Relaxed structures: GaAs/AlAs0.3125P0.625Sb0.0625 on GaAs(001)

Each layer is strained to the substrate's lattice, and an alloy is one quasirandom cell.

Bulk AlAs0.3125P0.625Sb0.0625, strained in its (001) plane (AlAs0.3125P0.625Sb0.0625), relaxed in r2SCAN+rVV10:
{"group": "Pm", "cell": {"a": 7.992, "b": 7.992, "c": 10.966, "beta": 90.0}, "sites": [["Al", "1a", 0.2561, 0, 0.8137], ["Al", "1a", 0.2619, 0, 0.3287], ["Al", "1a", 0.7376, 0, 0.3268], ["Al", "1a", 0.7439, 0, 0.8077], ["Al", "1b", 0.2526, 0.5, 0.8078], ["Al", "1b", 0.2567, 0.5, 0.3171], ["Al", "1b", 0.743, 0.5, 0.3155], ["Al", "1b", 0.7481, 0.5, 0.8016], ["Al", "2c", 0.0007, 0.256, 0.5599], ["Al", "2c", 0.006, 0.2625, 0.0515], ["Al", "2c", 0.4943, 0.2568, 0.0634], ["Al", "2c", 0.4992, 0.2523, 0.5657], ["As", "1a", 0.0019, 0, 0.6853], ["As", "1a", 0.4981, 0, 0.189], ["As", "1b", 0.0016, 0.5, 0.1906], ["As", "2c", 0.7459, 0.2537, 0.933], ["P", "1a", 0.498, 0, 0.6852], ["P", "1b", 0.002, 0.5, 0.6852], ["P", "1b", 0.4982, 0.5, 0.1898], ["P", "1b", 0.4983, 0.5, 0.6852], ["P", "2c", 0.2537, 0.2541, 0.4426], ["P", "2c", 0.2545, 0.2539, 0.9322], ["P", "2c", 0.7462, 0.254, 0.4424], ["Sb", "1a", 0.0013, 0, 0.1895]]}

A superlattice of the two layers (24 Al, 31 As, 24 Ga, 15 P and 2 Sb atoms), relaxed in r2SCAN:
96
Lattice="7.9917 0 0 0 7.9917 0 0 0 33.4004" pbc="T T T"
Ga 0.027 4 0.729
Ga 3.969 4 0.729
Ga 0.01 7.987 0.68
Ga 3.986 7.987 0.68
As 5.994 3.999 2.11
As 1.998 7.988 2.11
As 5.994 7.988 2.087
As 1.998 4 2.159
Ga 1.998 1.989 3.533
Ga 5.994 1.994 3.512
Ga 1.998 6.003 3.539
Ga 5.994 5.997 3.518
As 4.001 1.993 4.935
As 7.987 1.993 4.935
As 4.001 5.999 4.939
As 7.987 5.999 4.939
Ga 3.998 3.995 6.344
Ga 7.99 3.995 6.344
Ga 3.999 0.001 6.352
Ga 7.989 0.001 6.352
As 1.998 0.001 7.76
As 5.994 0.001 7.76
As 1.998 3.996 7.758
As 5.994 3.995 7.758
Ga 1.998 1.997 9.173
Ga 5.994 1.996 9.167
Ga 1.998 5.995 9.172
Ga 5.994 5.996 9.167
As 4.001 1.993 10.583
As 7.987 1.993 10.583
As 4.001 5.999 10.581
As 7.987 5.999 10.581
Ga 4 0 12.005
Ga 7.988 0 12.005
Ga 4.006 3.996 11.983
Ga 7.982 3.996 11.983
As 1.998 0.001 13.41
As 5.994 0 13.434
As 1.998 3.998 13.361
As 5.994 3.997 13.413
Ga 1.998 2.026 14.787
Ga 5.994 2.009 14.84
Ga 1.998 5.968 14.79
Ga 5.994 5.985 14.845
As 0.028 2.032 16.233
As 3.967 2.032 16.233
As 0.029 5.962 16.233
As 3.967 5.962 16.233
Al 0.108 0.001 17.58
Al 3.888 0.001 17.58
Al 0.048 3.996 17.708
Al 3.948 3.996 17.708
P 1.998 3.999 19.085
As 5.994 3.998 19.088
As 1.998 7.988 19.107
Sb 5.994 7.986 19.082
Al 1.998 2.054 20.469
Al 1.998 5.936 20.483
Al 5.994 2.091 20.595
Al 5.994 5.897 20.609
P 0.033 2.028 21.844
P 3.963 2.028 21.844
P 0.033 5.962 21.865
P 3.963 5.962 21.865
Al 0.048 0.01 23.138
Al 3.947 0.01 23.138
Al 0.018 3.984 23.202
Al 3.978 3.984 23.202
P 1.998 0.017 24.508
As 5.994 0.017 24.509
P 1.998 3.979 24.509
P 5.994 3.977 24.508
Al 1.998 2.017 25.85
Al 5.994 5.944 25.846
Al 1.998 5.978 25.779
Al 5.994 2.046 25.914
P 0.031 2.034 27.208
P 3.964 2.034 27.208
As 0.031 5.961 27.217
As 3.965 5.961 27.217
Al 0.099 0.049 28.513
Al 3.896 0.049 28.513
Al 0.057 3.949 28.644
Al 3.938 3.949 28.644
As 1.998 0.015 30.031
Sb 5.994 0.012 30.025
P 1.998 3.978 30.034
As 5.994 3.975 30.011
Al 1.998 2.044 31.427
Al 1.998 5.945 31.396
Al 5.994 2.096 31.548
Al 5.994 5.888 31.515
P 0.029 2.026 32.793
P 3.967 2.026 32.793
P 0.028 5.965 32.77
P 3.968 5.965 32.77
